Relaxed structures from a DFT study of a free-standing 0.71 nm thick (10-10) film of Os (P63/mmc); 6 atomic layers, both faces Os-terminated and cut 0.79 Å above the next layer

They can include metastable forms, forms that only their symmetry keeps from distorting, and reference structures, such as a clean host or a free molecule. Many lattices were held, and may come from another functional.

A film (6 Os atoms), relaxed in PBEsol:
6
Lattice="2.7405 0 0 0 4.3192 0 0 0 20.5" pbc="T T F"
Os 1.37 3.239 7.643
Os 0 1.08 8.262
Os 0 3.239 9.891
Os 1.37 1.08 10.609
Os 1.37 3.239 12.238
Os 0 1.08 12.857

A film (6 Os atoms), relaxed in r2SCAN:
6
Lattice="2.7405 0 0 0 4.3192 0 0 0 20.5" pbc="T T F"
Os 1.37 3.239 7.619
Os 0 1.08 8.258
Os 0 3.239 9.891
Os 1.37 1.08 10.609
Os 1.37 3.239 12.242
Os 0 1.08 12.881

A film (6 Os atoms, net moment 0.7 μB), relaxed in r2SCAN:
6
Lattice="2.7405 0 0 0 4.3192 0 0 0 20.5" pbc="T T F"
Os 1.37 3.239 7.622
Os 0 1.08 8.256
Os 0 3.239 9.889
Os 1.37 1.08 10.611
Os 1.37 3.239 12.244
Os 0 1.08 12.878
